Relaxed surfaces of NaCa4B3N6 (Im-3m)

Miller indices refer to the conventional cell with roughly a = 7.2 Å. A slab's termination, or an adsorbate's site, needn't be the most stable one. Unless it was free, the lattice is the bulk crystal's, which may come from another functional.

A (211) slab with BCa2N2Na3 beyond the crystal's formula (B22Ca30N44Na10), relaxed in r2SCAN+rVV10:
106
Lattice="10.1774 0 0 0 12.4648 0 0 0 26.7719" pbc="T T F"
Na 0 2.514 7.333
Na 0 7.94 7.283
Ca 0 10.839 7.528
N 1.568 9.359 8.486
N 8.609 9.359 8.486
N 1.707 2.957 8.787
N 8.471 2.957 8.787
N 0 0.204 8.919
B 2.466 10.191 9.041
B 7.712 10.191 9.041
Ca 2.368 0.816 9.114
Ca 7.809 0.816 9.114
Ca 2.375 7.098 9.133
Ca 7.802 7.098 9.133
B 2.501 3.953 9.166
B 7.677 3.953 9.166
N 0 6.961 9.357
N 3.267 4.916 9.708
N 6.911 4.916 9.708
N 3.272 11.031 9.699
N 6.906 11.031 9.699
B 0 12.251 10.197
Na 5.089 6.213 10.344
Na 5.089 12.396 10.309
Ca 0 3.245 10.457
Ca 5.089 3.36 10.458
B 0 6.214 10.456
Ca 0 9.249 10.46
Ca 5.089 9.546 10.488
N 3.517 7.628 11.242
N 6.66 7.628 11.242
N 3.527 1.326 11.275
N 6.651 1.326 11.275
N 0 11.825 11.461
N 0 5.514 11.584
B 2.582 2.081 11.846
B 7.595 2.081 11.846
B 2.572 8.336 11.864
B 7.605 8.336 11.864
Ca 2.528 5.206 11.98
Ca 7.649 5.206 11.98
Ca 2.523 11.426 11.954
Ca 7.654 11.426 11.954
N 5.089 4.988 12.347
N 5.089 11.195 12.328
N 1.649 2.816 12.452
N 8.529 2.816 12.452
N 1.621 9.035 12.482
N 8.557 9.035 12.482
Ca 5.089 1.03 13.338
Ca 0 1.065 13.324
Na 0 4.155 13.386
B 5.089 4.155 13.386
Ca 0 7.245 13.448
Ca 5.089 7.28 13.433
Na 0 10.387 13.386
B 5.089 10.387 13.386
N 1.649 5.494 14.32
N 8.529 5.494 14.32
N 1.621 11.739 14.29
N 8.557 11.739 14.29
N 5.089 3.322 14.425
N 5.089 9.58 14.444
Ca 2.528 3.103 14.792
Ca 7.649 3.103 14.792
Ca 2.523 9.349 14.818
Ca 7.654 9.349 14.818
B 2.582 6.229 14.926
B 7.595 6.229 14.926
B 2.572 12.438 14.908
B 7.605 12.438 14.908
N 0 2.796 15.188
N 0 8.95 15.311
N 3.517 0.682 15.53
N 6.66 0.682 15.53
N 3.527 6.984 15.497
N 6.651 6.984 15.497
B 0 2.095 16.316
Ca 5.089 4.95 16.313
Ca 0 5.065 16.315
Ca 5.089 11.229 16.284
Ca 0 11.526 16.312
Na 5.089 2.097 16.428
Na 5.089 8.379 16.463
B 0 8.523 16.575
N 3.267 3.394 17.064
N 6.911 3.394 17.064
N 3.272 9.743 17.073
N 6.906 9.743 17.073
N 0 1.349 17.415
Ca 2.375 1.212 17.639
Ca 7.802 1.212 17.639
B 2.501 4.357 17.606
B 7.677 4.357 17.606
Ca 2.368 7.494 17.658
Ca 7.809 7.494 17.658
B 2.466 10.584 17.731
B 7.712 10.584 17.731
N 0 8.106 17.853
N 1.707 5.353 17.985
N 8.471 5.353 17.985
N 1.568 11.415 18.286
N 8.609 11.415 18.286
Ca 0 9.935 19.244
Na 0 5.795 19.438
Na 0 0.37 19.489

A (211) slab with BCa2N2Na3 beyond the crystal's formula (B22Ca30N44Na10), relaxed in r2SCAN+rVV10:
106
Lattice="10.1774 0 0 0 12.4648 0 0 0 26.7719" pbc="T T F"
Na 0 2.399 7.338
Na 0 7.99 7.342
Ca 0 10.897 7.539
N 1.559 9.383 8.47
N 8.619 9.383 8.47
N 1.714 2.953 8.749
N 8.463 2.953 8.749
N 0 0.237 8.956
B 2.466 10.208 9.017
B 7.712 10.208 9.017
Ca 2.352 0.819 9.144
Ca 7.826 0.819 9.144
Ca 2.447 7.117 9.139
Ca 7.73 7.117 9.139
B 2.502 3.942 9.16
B 7.676 3.942 9.16
N 0 6.958 9.339
N 3.256 4.897 9.729
N 6.922 4.897 9.729
N 3.269 11.049 9.679
N 6.909 11.049 9.679
B 0 12.258 10.224
Na 5.089 6.224 10.305
Na 5.089 12.382 10.342
Ca 0 3.276 10.431
B 0 6.223 10.443
Ca 5.089 9.506 10.411
Ca 5.089 3.377 10.503
Ca 0 9.24 10.455
N 3.528 1.338 11.259
N 6.649 1.338 11.259
N 3.511 7.594 11.302
N 6.667 7.594 11.302
N 0 11.811 11.477
N 0 5.533 11.582
B 2.581 2.087 11.833
B 7.597 2.087 11.833
B 2.566 8.326 11.893
B 7.611 8.326 11.893
Ca 2.525 5.22 11.986
Ca 7.652 5.22 11.986
Ca 2.533 11.405 11.955
Ca 7.644 11.405 11.955
N 5.089 4.99 12.349
N 5.089 11.181 12.318
N 1.641 2.815 12.438
N 8.536 2.815 12.438
N 1.615 9.05 12.48
N 8.562 9.05 12.48
Ca 0 1.063 13.318
Ca 5.089 1.023 13.375
Na 0 4.155 13.386
B 5.089 4.155 13.386
Ca 5.089 7.287 13.397
Na 0 10.387 13.386
B 5.089 10.387 13.386
Ca 0 7.246 13.454
N 1.641 5.495 14.334
N 8.536 5.495 14.334
N 1.615 11.725 14.292
N 8.562 11.725 14.292
N 5.089 3.32 14.423
N 5.089 9.593 14.454
Ca 2.525 3.09 14.786
Ca 7.652 3.09 14.786
Ca 2.533 9.369 14.817
Ca 7.644 9.369 14.817
B 2.581 6.222 14.939
B 7.597 6.222 14.939
B 2.566 12.449 14.879
B 7.611 12.449 14.879
N 0 2.777 15.19
N 0 8.963 15.295
N 3.511 0.716 15.469
N 6.667 0.716 15.469
N 3.528 6.972 15.512
N 6.649 6.972 15.512
B 0 2.087 16.329
Ca 5.089 4.933 16.269
Ca 0 5.034 16.34
Ca 0 11.534 16.317
Na 5.089 8.393 16.43
Ca 5.089 11.269 16.361
Na 5.089 2.086 16.467
B 0 8.516 16.548
N 3.256 3.412 17.043
N 6.922 3.412 17.043
N 3.269 9.726 17.093
N 6.909 9.726 17.093
N 0 1.351 17.433
Ca 2.447 1.193 17.633
Ca 7.73 1.193 17.633
B 2.502 4.368 17.612
B 7.676 4.368 17.612
Ca 2.352 7.491 17.628
Ca 7.826 7.491 17.628
N 0 8.073 17.816
B 2.466 10.567 17.755
B 7.712 10.567 17.755
N 1.714 5.357 18.023
N 8.463 5.357 18.023
N 1.559 11.392 18.302
N 8.619 11.392 18.302
Ca 0 9.878 19.233
Na 0 0.32 19.43
Na 0 5.911 19.434

A (211) slab with BCa2N2Na3 beyond the crystal's formula (B22Ca30N44Na10), relaxed in r2SCAN+rVV10:
106
Lattice="10.1774 0 0 0 12.4648 0 0 0 26.7719" pbc="T T F"
Na 9.196 0.717 4.96
Ca 10.123 3.853 7.557
Ca 10.137 10.306 7.55
N 10.027 5.884 8.743
N 8.551 9.136 8.744
N 1.561 9.202 8.722
N 1.59 2.901 8.791
Na 2.09 6.899 8.829
N 8.547 2.882 8.864
N 10.172 12.254 8.891
Ca 2.211 0.686 9.035
Ca 7.961 0.665 8.96
Ca 7.914 6.905 9.034
B 2.463 10.089 9.15
B 2.47 3.829 9.214
B 7.666 3.83 9.216
B 7.687 10.065 9.182
N 3.296 4.726 9.742
N 6.836 4.773 9.666
N 3.289 11.007 9.679
N 6.895 11.006 9.705
B 10.153 5.804 10.068
B 10.171 12.069 10.216
Na 5.024 6.19 10.291
Na 5.085 12.385 10.306
Ca 5.066 3.293 10.539
Ca 5.064 9.505 10.54
Ca 0.035 9.248 10.58
Ca 0.008 3.114 10.653
N 3.459 1.307 11.212
N 6.734 7.522 11.172
N 6.656 1.321 11.265
N 0.016 5.656 11.41
N 3.656 7.628 11.501
N 0.001 11.863 11.532
B 2.553 2.062 11.841
B 7.619 8.294 11.806
B 7.601 2.06 11.852
Ca 2.555 5.326 11.916
B 2.62 8.333 11.941
Ca 7.612 5.21 11.951
Ca 2.536 11.435 11.954
Ca 7.626 11.459 11.969
N 5.126 4.979 12.342
N 5.059 11.194 12.328
N 1.646 2.787 12.507
N 8.539 2.782 12.482
N 1.604 9.037 12.455
N 8.508 9.043 12.469
Ca 0.013 1.036 13.415
Ca 5.051 1.037 13.361
Na 0 4.155 13.386
B 5.089 4.155 13.386
Ca 5.126 7.273 13.411
Ca 10.164 7.274 13.357
Na 0 10.387 13.386
B 5.089 10.387 13.386
N 1.639 5.528 14.29
N 8.531 5.523 14.265
N 1.669 11.732 14.303
N 8.574 11.737 14.316
N 5.052 3.331 14.43
N 5.119 9.581 14.444
Ca 2.565 3.1 14.821
Ca 2.551 9.315 14.803
Ca 7.642 9.339 14.818
B 7.558 12.441 14.831
Ca 7.622 2.983 14.856
B 7.624 6.248 14.931
B 2.576 6.25 14.92
B 2.559 0.016 14.966
N 10.176 8.911 15.24
N 6.522 0.682 15.271
N 10.162 2.654 15.362
N 3.522 6.989 15.507
N 3.443 0.788 15.6
N 6.719 7.002 15.56
Ca 10.169 5.195 16.119
Ca 5.111 5.017 16.233
Ca 5.114 11.269 16.232
Ca 10.143 11.526 16.192
Na 5.153 2.12 16.481
Na 5.093 8.389 16.466
B 0.007 8.706 16.556
B 0.024 2.506 16.704
N 6.881 3.583 17.03
N 3.341 3.537 17.106
N 3.282 9.769 17.067
N 6.888 9.767 17.092
B 2.511 4.48 17.556
B 7.708 4.481 17.558
B 2.49 10.709 17.59
B 7.715 10.686 17.622
Ca 2.263 1.405 17.737
Ca 7.967 7.623 17.737
Ca 2.217 7.645 17.812
Na 8.087 1.411 17.943
N 1.631 5.428 17.907
N 0.005 8.52 17.88
N 0.15 2.426 18.029
N 8.588 5.409 17.981
N 1.627 11.639 18.028
N 8.616 11.573 18.05
Ca 0.054 4.456 19.215
Ca 0.04 10.468 19.222
Na 0.981 7.593 21.812

A (211) slab with B2Ca2N4Na2 beyond the crystal's formula (B11Ca14N22Na5), relaxed in r2SCAN+rVV10:
52
Lattice="6.2324 0 0 0 10.1774 0 0 0 26.7719" pbc="T T F"
Na 5.877 0 7.403
N 5.315 1.835 8.566
N 5.315 8.343 8.566
B 4.34 2.583 9.064
B 4.34 7.594 9.064
Ca 1.24 2.331 9.176
Ca 1.24 7.847 9.176
N 1.301 0 9.338
N 3.403 3.302 9.707
N 3.403 6.875 9.707
Ca 5.152 0 10.336
B 2.078 0 10.418
Na 2.1 5.089 10.372
Ca 4.945 5.089 10.511
N 0.693 3.537 11.268
N 0.693 6.641 11.268
N 2.814 0 11.529
B 6.204 2.58 11.855
B 6.204 7.597 11.855
Ca 3.126 2.504 11.97
Ca 3.126 7.673 11.97
N 3.324 5.089 12.348
N 5.495 1.63 12.462
N 5.495 8.548 12.462
Ca 1.039 0 13.386
Na 4.155 0 13.386
Ca 1.039 5.089 13.386
B 4.155 5.089 13.386
N 2.814 1.63 14.31
N 2.814 8.548 14.31
N 4.986 5.089 14.424
Ca 5.184 2.504 14.802
Ca 5.184 7.673 14.802
B 2.106 2.58 14.916
B 2.106 7.597 14.916
N 5.496 0 15.243
N 1.384 3.537 15.504
N 1.384 6.641 15.504
Ca 3.364 5.089 16.26
Ca 3.158 0 16.436
B 6.232 0 16.354
Na 6.21 5.089 16.399
N 4.907 3.302 17.065
N 4.907 6.875 17.065
N 0.776 0 17.434
Ca 0.837 2.331 17.596
Ca 0.837 7.847 17.596
B 3.97 2.583 17.708
B 3.97 7.594 17.708
N 2.995 1.835 18.206
N 2.995 8.343 18.206
Na 2.433 0 19.369

A (211) slab with B2Ca2N4Na4 beyond the crystal's formula (B26Ca34N52Na12), relaxed in r2SCAN+rVV10:
124
Lattice="6.2324 0 0 0 20.3549 0 0 0 29.7099" pbc="T T F"
Na 5.884 20.309 7.41
Na 5.989 10.526 7.627
N 5.291 1.76 8.618
N 5.159 8.567 8.554
N 5.433 18.474 8.629
B 4.23 7.741 9.027
B 4.328 2.545 9.085
Ca 1.119 7.981 9.141
B 4.465 17.697 9.096
Ca 1.227 2.332 9.167
Ca 1.393 18.017 9.152
N 1.374 0.006 9.347
N 1.01 10.269 9.514
N 3.398 3.306 9.694
N 3.334 6.955 9.66
N 3.541 16.948 9.725
Na 2.047 5.125 10.294
Na 2.176 15.139 10.283
Ca 5.229 20.317 10.347
B 2.148 0.001 10.429
Ca 4.878 5.14 10.453
B 1.909 10.303 10.479
Ca 5.094 10.103 10.564
Ca 5.282 15.374 10.628
N 0.635 3.574 11.209
N 0.613 6.668 11.2
N 0.89 16.872 11.305
N 2.759 10.225 11.523
N 2.883 20.33 11.543
N 0.755 13.801 11.556
B 6.209 2.601 11.841
B 6.131 7.589 11.842
Ca 3.031 7.671 11.937
B 0.121 17.795 11.896
Ca 3.178 2.514 11.964
Ca 3.016 12.605 12.05
B 6.212 12.792 11.953
Ca 3.223 17.813 11.976
N 3.488 15.091 12.212
N 3.258 5.124 12.298
N 5.556 1.641 12.498
N 5.428 8.517 12.492
N 5.448 11.809 12.451
N 5.585 18.693 12.505
Ca 0.944 5.076 13.307
B 4.197 15.19 13.339
Ca 1.099 0.011 13.399
Na 4.237 0.001 13.392
B 4.053 5.1 13.368
Ca 0.977 10.151 13.375
Na 4.129 10.162 13.403
Ca 1.116 15.287 13.4
N 2.785 8.572 14.32
N 2.819 11.753 14.334
N 2.88 1.607 14.354
N 4.852 5.073 14.429
N 2.934 18.76 14.363
N 4.906 15.298 14.459
B 2.005 7.625 14.834
Ca 5.131 7.616 14.839
B 2.077 2.544 14.855
Ca 5.194 2.544 14.855
B 2.077 12.722 14.855
Ca 5.194 12.722 14.855
B 2.15 17.818 14.876
Ca 5.256 17.827 14.871
N 5.535 0.016 15.281
N 1.221 6.684 15.347
N 5.481 10.145 15.251
N 1.274 3.482 15.356
N 1.335 13.691 15.376
N 1.37 16.871 15.39
Ca 3.056 5.078 16.311
Na 6.151 5.088 16.318
Ca 3.039 10.157 16.31
Na 0.026 15.282 16.307
Ca 3.178 15.292 16.335
B 0.102 20.343 16.341
Ca 3.211 0.013 16.403
B 6.19 10.253 16.371
N 4.831 3.447 17.212
N 4.803 6.751 17.205
N 4.959 16.926 17.218
N 4.939 13.634 17.259
N 0.897 20.319 17.412
N 0.667 10.353 17.498
Ca 0.977 2.574 17.746
Ca 0.932 7.631 17.734
Ca 1.139 12.839 17.66
B 4.034 7.649 17.813
B 4.175 12.651 17.757
Ca 1.124 17.773 17.773
B 4.179 2.487 17.868
B 4.256 17.854 17.868
N 1.272 5.113 18.167
N 3.4 11.643 18.154
N 1.396 15.219 18.187
N 3.264 8.571 18.405
N 3.52 1.515 18.501
N 3.542 18.776 18.51
Ca 5.105 10.07 19.082
Ca 5.293 15.341 19.146
B 2.245 15.14 19.231
B 2.007 5.088 19.281
Ca 5.51 20.303 19.257
Ca 5.159 5.126 19.363
Na 1.979 10.305 19.427
Na 2.108 20.319 19.416
N 0.757 1.783 20.016
N 0.614 8.496 19.984
N 0.821 18.489 20.05
N 3.145 15.174 20.196
N 2.781 5.083 20.362
Ca 2.928 2.757 20.543
B 6.06 2.543 20.625
Ca 2.762 7.426 20.558
B 5.922 7.746 20.614
Ca 3.036 17.463 20.569
B 6.158 17.702 20.683
N 5.096 3.329 21.092
N 4.955 6.97 21.081
N 5.228 16.877 21.156
Na 4.399 14.917 22.083
Na 4.503 5.134 22.3

A (211) slab with B2Ca2N4Na4 beyond the crystal's formula (B26Ca34N52Na12, net moment 1.9 μB), relaxed in r2SCAN+rVV10:
124
Lattice="6.2324 0 0 0 20.3549 0 0 0 29.7099" pbc="T T F"
Na 5.891 20.314 7.419
Na 5.931 10.583 7.679
N 5.286 1.763 8.619
N 5.143 8.588 8.564
N 5.432 18.467 8.616
B 4.218 7.756 9.032
B 4.322 2.549 9.086
Ca 1.106 7.996 9.143
B 4.462 17.692 9.085
Ca 1.22 2.336 9.175
Ca 1.386 18.02 9.164
N 1.367 0.009 9.352
N 1.012 10.279 9.516
N 3.392 3.309 9.695
N 3.325 6.958 9.656
N 3.534 16.949 9.714
Na 2.041 5.13 10.297
Na 2.182 15.126 10.282
B 2.145 0.002 10.431
Ca 5.223 20.315 10.351
Ca 4.868 5.148 10.454
B 1.91 10.309 10.482
Ca 5.091 10.133 10.575
Ca 5.264 15.335 10.617
N 0.63 3.577 11.212
N 0.601 6.669 11.195
N 0.878 16.862 11.29
N 2.755 10.22 11.529
N 2.884 20.329 11.542
N 0.761 13.796 11.557
B 6.205 2.602 11.842
B 6.125 7.594 11.839
Ca 3.03 7.682 11.935
B 0.114 17.786 11.886
Ca 3.177 2.516 11.967
Ca 3.025 12.611 12.035
B 6.219 12.788 11.958
Ca 3.224 17.798 11.974
N 3.479 15.114 12.222
N 3.254 5.127 12.299
N 5.555 1.638 12.496
N 5.428 8.523 12.493
N 5.458 11.809 12.468
N 5.587 18.689 12.5
Ca 0.94 5.082 13.306
B 4.196 15.201 13.343
Ca 1.1 0.005 13.399
B 4.049 5.103 13.369
Ca 0.979 10.158 13.38
Na 4.127 10.164 13.405
Ca 1.112 15.281 13.397
Na 4.238 20.352 13.392
N 2.787 8.571 14.322
N 2.82 11.754 14.333
N 2.881 1.607 14.354
N 4.849 5.073 14.429
N 2.936 18.758 14.36
N 4.914 15.301 14.458
B 2.005 7.626 14.836
Ca 5.129 7.623 14.839
B 2.077 2.544 14.855
Ca 5.194 2.544 14.855
B 2.077 12.722 14.855
Ca 5.194 12.722 14.855
B 2.15 17.818 14.874
Ca 5.258 17.821 14.871
N 5.538 0.015 15.281
N 1.219 6.686 15.349
N 5.473 10.142 15.252
N 1.274 3.482 15.355
N 1.335 13.69 15.377
N 1.368 16.872 15.388
Ca 3.054 5.083 16.311
Na 6.15 5.091 16.318
Ca 3.043 10.162 16.313
Na 0.028 15.279 16.305
Ca 3.176 15.285 16.33
B 0.106 20.341 16.341
Ca 3.214 0.006 16.404
B 6.191 10.242 16.367
N 4.832 3.45 17.214
N 4.801 6.754 17.21
N 4.929 13.634 17.242
N 4.96 16.921 17.217
N 0.901 20.316 17.411
N 0.676 10.33 17.488
Ca 0.978 2.573 17.743
Ca 0.931 7.645 17.736
Ca 1.13 12.833 17.675
B 4.041 7.657 17.824
B 4.168 12.655 17.752
Ca 1.125 17.762 17.774
B 4.182 2.487 17.867
B 4.262 17.85 17.871
N 1.271 5.115 18.168
N 3.394 11.648 18.153
N 1.4 15.223 18.18
N 3.277 8.582 18.42
N 3.525 1.511 18.498
N 3.553 18.775 18.515
Ca 5.123 10.108 19.093
Ca 5.297 15.31 19.135
B 2.245 15.134 19.228
B 2.01 5.086 19.279
Ca 5.519 20.295 19.256
Ca 5.164 5.129 19.359
Na 1.973 10.317 19.428
Na 2.114 20.314 19.413
N 0.763 1.779 20.015
N 0.621 8.495 19.996
N 0.83 18.485 20.054
N 3.143 15.165 20.194
N 2.788 5.08 20.358
Ca 2.935 2.753 20.534
Ca 2.768 7.423 20.545
B 6.065 2.54 20.623
B 5.925 7.751 20.625
Ca 3.049 17.447 20.567
B 6.169 17.688 20.677
N 5.102 3.325 21.091
N 4.955 6.977 21.094
N 5.244 16.855 21.146
Na 4.456 14.86 22.031
Na 4.496 5.13 22.291

A (211) slab with B2Ca4N4Na2 beyond the crystal's formula (B11Ca16N22Na5), relaxed in r2SCAN+rVV10:
54
Lattice="6.2324 0 0 0 10.1774 0 0 0 26.7719" pbc="T T F"
Na 4.459 0 7.234
Ca 1.57 0 7.679
N 3.123 1.525 8.611
N 3.123 8.653 8.611
N 5.9 0 9.045
B 2.26 2.435 9.097
Ca 5.322 2.505 9.063
B 2.26 7.742 9.097
Ca 5.322 7.673 9.063
N 1.383 3.242 9.695
N 1.383 6.935 9.695
B 0.163 0 10.291
Na 0.046 5.089 10.295
Ca 2.937 5.089 10.402
Ca 3.188 0 10.547
N 4.895 3.504 11.286
N 4.895 6.673 11.286
N 0.674 0 11.519
B 4.154 2.566 11.876
B 4.154 7.611 11.876
Ca 1.024 2.541 11.955
Ca 1.024 7.636 11.955
N 1.27 5.089 12.325
N 3.427 1.618 12.468
N 3.427 8.559 12.468
Na 2.077 0 13.386
Ca 5.194 0 13.386
B 2.077 5.089 13.386
Ca 5.194 5.089 13.386
N 0.728 1.618 14.304
N 0.728 8.559 14.304
N 2.884 5.089 14.447
Ca 3.131 2.541 14.817
Ca 3.131 7.636 14.817
B 0.001 2.566 14.896
B 0.001 7.611 14.896
N 3.481 0 15.253
N 5.493 3.504 15.486
N 5.493 6.673 15.486
Ca 0.967 0 16.225
Ca 1.218 5.089 16.37
B 3.991 0 16.481
Na 4.109 5.089 16.477
N 2.772 3.242 17.077
N 2.772 6.935 17.077
N 4.487 0 17.726
B 1.895 2.435 17.675
Ca 5.065 2.505 17.709
B 1.895 7.742 17.675
Ca 5.065 7.673 17.709
N 1.032 1.525 18.161
N 1.032 8.653 18.161
Ca 2.585 0 19.093
Na 5.928 0 19.538

A (211) slab with BCa6N4Na5 beyond the crystal's formula (B22Ca34N46Na12), relaxed in r2SCAN+rVV10:
114
Lattice="6.2324 0 0 0 20.3549 0 0 0 32.6478" pbc="T T F"
Na 2.1 0 9.343
Na 2.316 4.836 10.169
Na 2.316 15.519 10.169
Ca 5.645 4.911 10.633
Ca 5.645 15.443 10.633
Ca 5.033 0 10.874
N 0.957 6.525 11.497
N 0.957 13.83 11.497
N 2.84 0 11.553
N 0.978 3.49 11.652
N 0.978 16.865 11.652
Ca 3.185 7.442 11.924
Ca 3.185 12.913 11.924
Ca 3.103 2.307 12.044
N 3.739 5.072 12
B 0.102 7.456 11.955
B 0.102 12.899 11.955
N 3.739 15.283 12
Ca 3.103 18.047 12.044
B 0.143 2.541 12.075
B 0.143 17.814 12.075
N 5.465 8.303 12.519
N 5.465 12.052 12.519
N 5.543 1.629 12.582
N 5.543 18.726 12.582
Na 4.119 10.177 13.086
B 4.281 5.042 13.226
B 4.281 15.313 13.226
Ca 0.731 10.177 13.253
Ca 1.184 0 13.414
Ca 1.141 5.052 13.471
Ca 1.141 15.303 13.471
Na 4.237 0 13.584
N 2.683 8.604 14.017
N 2.683 11.751 14.017
N 4.835 5.035 14.438
N 4.835 15.319 14.438
N 2.916 1.589 14.488
N 2.916 18.766 14.488
B 2.012 7.669 14.695
B 2.012 12.686 14.695
Ca 5.157 7.596 14.804
Ca 5.157 12.759 14.804
Ca 5.226 2.526 14.932
Ca 5.226 17.829 14.932
B 2.122 2.535 14.973
B 2.122 17.82 14.973
N 5.313 10.177 15.105
N 5.536 0 15.425
N 1.35 6.727 15.37
N 1.35 13.628 15.37
N 1.334 3.489 15.462
N 1.334 16.866 15.462
Ca 3.013 10.177 16.13
B 6.115 10.177 16.174
Na 0 5.089 16.324
Ca 3.116 5.089 16.324
Na 0 15.266 16.324
Ca 3.116 15.266 16.324
B 0.117 0 16.474
Ca 3.219 0 16.518
N 4.898 6.689 17.186
N 0.696 10.177 17.223
N 4.898 13.666 17.186
N 4.882 3.451 17.278
N 4.882 16.904 17.278
N 0.919 0 17.542
B 4.11 7.642 17.675
Ca 1.007 7.652 17.716
Ca 1.007 12.703 17.716
B 4.11 12.713 17.675
Ca 1.075 2.582 17.844
Ca 1.075 17.773 17.844
B 4.22 2.508 17.953
B 4.22 17.846 17.953
N 1.397 5.142 18.209
N 3.316 8.589 18.16
N 3.316 11.766 18.16
N 1.397 15.213 18.209
N 3.55 1.573 18.631
N 3.55 18.781 18.631
Na 1.995 10.177 19.064
Ca 5.092 5.125 19.177
Ca 5.048 10.177 19.234
Ca 5.092 15.23 19.177
Ca 5.501 0 19.394
B 1.951 5.136 19.422
B 1.951 15.219 19.422
Na 2.114 0 19.562
N 0.768 1.874 20.129
N 0.689 8.549 20.066
N 0.689 11.806 20.066
N 0.768 18.481 20.129
N 2.493 5.105 20.648
B 6.09 7.637 20.573
Ca 3.129 7.87 20.604
Ca 3.129 12.485 20.604
B 6.09 12.718 20.573
N 2.493 15.249 20.648
Ca 3.047 2.735 20.724
B 6.131 2.721 20.693
Ca 3.047 17.619 20.724
B 6.131 17.634 20.693
N 5.254 6.687 20.996
N 5.254 13.668 20.996
N 3.392 10.177 21.095
N 5.275 3.653 21.151
N 5.275 16.702 21.151
Ca 1.199 10.177 21.774
Ca 0.587 5.266 22.015
Ca 0.587 15.089 22.015
Na 3.916 5.342 22.479
Na 3.916 15.013 22.479
Na 4.133 10.177 23.305

A (211) slab with BCa6N4Na5 beyond the crystal's formula (B22Ca34N46Na12), relaxed in r2SCAN+rVV10:
114
Lattice="6.2324 0 0 0 20.3549 0 0 0 32.6478" pbc="T T F"
Na 2.012 0 9.345
Na 2.3 4.902 10.217
Na 2.3 15.453 10.217
Ca 5.622 4.95 10.658
Ca 5.622 15.405 10.658
Ca 5.035 0 10.851
N 2.836 0 11.525
N 0.955 6.54 11.476
N 0.955 13.815 11.476
N 0.969 3.504 11.629
N 0.969 16.851 11.629
B 0.105 7.47 11.95
Ca 3.168 7.554 11.936
Ca 3.168 12.801 11.936
B 0.105 12.885 11.95
Ca 3.091 2.304 12.047
B 0.133 2.552 12.048
N 3.726 5.126 12.009
N 3.726 15.229 12.009
B 0.133 17.803 12.048
Ca 3.091 18.051 12.047
N 5.528 1.641 12.549
N 5.476 8.305 12.536
N 5.476 12.05 12.536
N 5.528 18.714 12.549
Na 4.131 10.177 13.099
B 4.275 5.074 13.23
Ca 0.774 10.177 13.216
B 4.275 15.281 13.23
Ca 1.169 0 13.407
Ca 1.146 5.077 13.469
Ca 1.146 15.278 13.469
Na 4.231 0 13.561
N 2.739 8.59 14.101
N 2.739 11.765 14.101
N 4.836 5.04 14.439
N 4.836 15.315 14.439
N 2.903 1.592 14.453
N 2.903 18.763 14.453
B 2.035 7.659 14.746
B 2.035 12.696 14.746
Ca 5.16 7.615 14.814
Ca 5.16 12.739 14.814
B 2.116 2.54 14.947
Ca 5.224 2.536 14.918
B 2.116 17.815 14.947
Ca 5.224 17.819 14.918
N 5.347 10.177 15.118
N 5.538 0 15.386
N 1.334 3.495 15.441
N 1.341 6.717 15.386
N 1.341 13.638 15.386
N 1.334 16.86 15.441
Ca 3.031 10.177 16.139
B 6.134 10.177 16.196
Na 0 5.089 16.324
Ca 3.116 5.089 16.324
Na 0 15.266 16.324
Ca 3.116 15.266 16.324
B 0.098 0 16.452
Ca 3.201 0 16.509
N 4.899 6.683 17.207
N 4.899 13.672 17.207
N 4.891 3.46 17.262
N 0.695 10.177 17.262
N 4.891 16.895 17.262
N 0.885 0 17.53
Ca 1.008 7.642 17.73
B 4.116 7.637 17.701
Ca 1.008 12.713 17.73
B 4.116 12.718 17.701
Ca 1.072 2.562 17.834
Ca 1.072 17.793 17.834
B 4.198 2.518 17.902
B 4.198 17.836 17.902
N 1.397 5.138 18.209
N 3.329 8.586 18.195
N 3.329 11.769 18.195
N 1.397 15.217 18.209
N 3.493 1.587 18.547
N 3.493 18.767 18.547
Na 2.002 10.177 19.086
Ca 5.086 5.101 19.179
Ca 5.064 10.177 19.241
Ca 5.086 15.254 19.179
Ca 5.459 0 19.432
B 1.957 5.104 19.418
B 1.957 15.251 19.418
Na 2.101 0 19.549
N 0.756 1.872 20.112
N 0.704 8.536 20.099
N 0.704 11.819 20.099
N 0.756 18.482 20.112
N 2.506 5.051 20.639
B 6.099 7.625 20.6
Ca 3.142 7.873 20.601
Ca 3.142 12.482 20.601
B 6.099 12.73 20.6
N 2.506 15.304 20.639
Ca 3.064 2.623 20.712
B 6.127 2.708 20.698
B 6.127 17.647 20.698
Ca 3.064 17.732 20.712
N 5.264 6.673 21.019
N 5.264 13.682 21.019
N 3.396 10.177 21.123
N 5.277 3.638 21.172
N 5.277 16.717 21.172
Ca 1.197 10.177 21.796
Ca 0.61 5.227 21.99
Ca 0.61 15.128 21.99
Na 3.932 5.275 22.431
Na 3.932 15.079 22.431
Na 4.221 10.177 23.303
